Relaxed structures from a DFT study of F on N's site next to a vacancy of Ga in GaN (P63mc)

They can include metastable forms, forms that only their symmetry keeps from distorting, and reference structures, such as a clean host or a free molecule. Many lattices were held, and may come from another functional. Learned potentials proposed many of the starting structures, and made any amorphous part.

A supercell with the defect (1 F, 77 Ga and 77 N atoms, charge -1), relaxed in r2SCAN:
155
Lattice="11.1438 -2.7574 5.1846 -1.592 -8.2721 10.3692 6.3679 -5.5148 -10.3692" pbc="T T T"
N 7.961 -6.431 -8.407
Ga 6.37 -7.354 -7.78
N 6.369 -7.355 -5.825
N 9.553 -7.356 -5.82
N 12.731 -7.335 -5.813
N 4.773 -4.59 -5.834
Ga 6.372 -9.193 -5.184
Ga 4.777 -6.427 -5.187
Ga 7.963 -6.449 -5.209
Ga 11.15 -6.435 -5.192
N 12.734 -9.194 -3.255
N 4.781 -6.437 -3.253
N 3.179 -3.669 -3.254
N 6.369 -9.193 -3.229
N 9.546 -9.191 -3.225
N 15.923 -9.189 -3.225
N 7.959 -6.438 -3.226
N 11.136 -6.431 -3.227
N 6.35 -3.664 -3.24
Ga 7.935 -4.58 -2.806
Ga 4.769 -10.109 -2.595
Ga 7.959 -10.116 -2.588
Ga 11.151 -10.117 -2.605
Ga 14.321 -10.108 -2.604
Ga 6.348 -7.352 -2.602
Ga 9.556 -7.36 -2.597
Ga 12.735 -7.365 -2.609
Ga 15.918 -7.351 -2.598
Ga 4.764 -4.596 -2.534
N 12.731 -7.352 -0.651
N 4.67 -4.667 -0.686
F 8.189 -4.726 -0.732
N 6.363 -12.866 -0.636
N 4.771 -10.118 -0.641
N 7.953 -10.101 -0.633
N 11.155 -10.112 -0.645
N 14.335 -10.094 -0.649
N 3.175 -7.385 -0.634
N 6.359 -7.351 -0.649
N 9.559 -7.356 -0.638
N 11.151 -4.597 -0.639
N 3.181 -1.835 -0.639
Ga 4.773 -11.956 0.001
Ga 11.147 -11.968 -0.009
Ga 7.957 -11.949 0.005
Ga 14.331 -11.929 0.004
Ga 6.35 -9.203 0.001
Ga 9.568 -9.22 -0.001
Ga 12.743 -9.19 0.001
Ga 4.76 -6.379 -0.001
Ga 11.156 -6.44 0.011
Ga 14.324 -6.433 -0.002
Ga 3.243 -3.691 -0.008
Ga 1.61 -0.925 0.005
Ga 7.948 -6.613 0.065
N 9.548 -14.7 1.957
N 4.778 -11.946 1.955
N 7.956 -11.942 1.962
N 11.145 -11.945 1.951
N 14.331 -11.94 1.957
N 3.179 -9.196 1.951
N 6.369 -9.184 1.952
N 9.557 -9.188 1.951
N 12.741 -9.186 1.953
N 1.589 -6.434 1.951
N 4.767 -6.444 1.955
N 7.968 -6.436 1.954
N 11.147 -6.434 1.956
N 3.177 -3.677 1.957
N 9.558 -3.684 1.956
N 6.377 -3.685 2.093
Ga 6.366 -1.884 2.549
Ga 6.369 -12.868 2.595
Ga 9.557 -12.877 2.579
Ga 12.735 -12.869 2.588
Ga 4.773 -10.104 2.588
Ga 7.962 -10.104 2.588
Ga 11.153 -10.112 2.592
Ga 14.337 -10.1 2.605
Ga 9.565 -7.353 2.61
Ga 3.184 -7.35 2.587
Ga 6.346 -7.341 2.599
Ga 12.753 -7.348 2.611
Ga 1.601 -4.591 2.585
Ga 4.812 -4.574 2.552
Ga 7.916 -4.571 2.586
Ga 11.157 -4.602 2.612
Ga 3.198 -1.847 2.582
N 9.552 -12.863 4.544
N 12.732 -12.875 4.545
N 1.594 -10.112 4.532
N 4.777 -10.102 4.535
N 7.963 -10.103 4.541
N 11.144 -10.111 4.546
N 3.177 -7.357 4.541
N 6.366 -7.349 4.545
N 1.586 -4.598 4.546
N 14.325 -15.628 4.551
N 6.365 -12.864 4.562
N 9.545 -7.355 4.552
N 12.712 -7.344 4.554
N 4.754 -4.614 4.558
N 7.987 -4.612 4.565
N 11.148 -4.591 4.554
Ga 6.363 -3.681 5.126
Ga 12.721 -14.711 5.18
Ga 14.318 -11.955 5.182
Ga 4.754 -11.931 5.172
Ga 7.973 -11.939 5.159
Ga 11.149 -11.949 5.178
Ga 3.184 -9.188 5.186
Ga 6.368 -9.183 5.184
Ga 9.558 -9.19 5.187
Ga 12.748 -9.181 5.176
Ga 1.595 -6.434 5.187
Ga 4.767 -6.434 5.189
Ga 7.956 -6.433 5.195
Ga 11.145 -6.435 5.19
Ga 3.188 -3.688 5.179
Ga 9.553 -3.681 5.192
N 12.734 -14.707 7.137
N 7.964 -11.944 7.142
N 11.139 -11.949 7.136
N 3.174 -9.193 7.119
N 6.374 -9.192 7.119
N 9.553 -9.192 7.141
N 1.592 -6.436 7.14
N 4.773 -6.446 7.146
N 7.957 -6.438 7.145
N 11.139 -6.434 7.143
Ga 9.557 -12.872 7.772
Ga 12.735 -12.87 7.769
Ga 1.603 -10.117 7.786
Ga 4.77 -10.097 7.839
Ga 7.949 -10.092 7.769
Ga 11.148 -10.107 7.773
Ga 0.002 -7.353 7.781
Ga 3.184 -7.37 7.797
Ga 6.365 -7.364 7.794
Ga 9.549 -7.348 7.778
N 7.958 -10.104 9.722
N 11.142 -10.11 9.73
N 4.79 -9.977 9.687
N 3.163 -7.334 9.743
N 6.398 -7.327 9.739
N 9.554 -7.346 9.732
Ga 11.173 -11.945 10.376
Ga 8.107 -11.85 10.436
Ga 3.226 -9.236 10.361
Ga 6.318 -9.202 10.372
Ga 9.559 -9.173 10.372
N 11.143 -11.948 12.323
N 6.374 -9.181 12.329
N 9.55 -9.195 12.323
Ga 7.942 -10.098 12.971
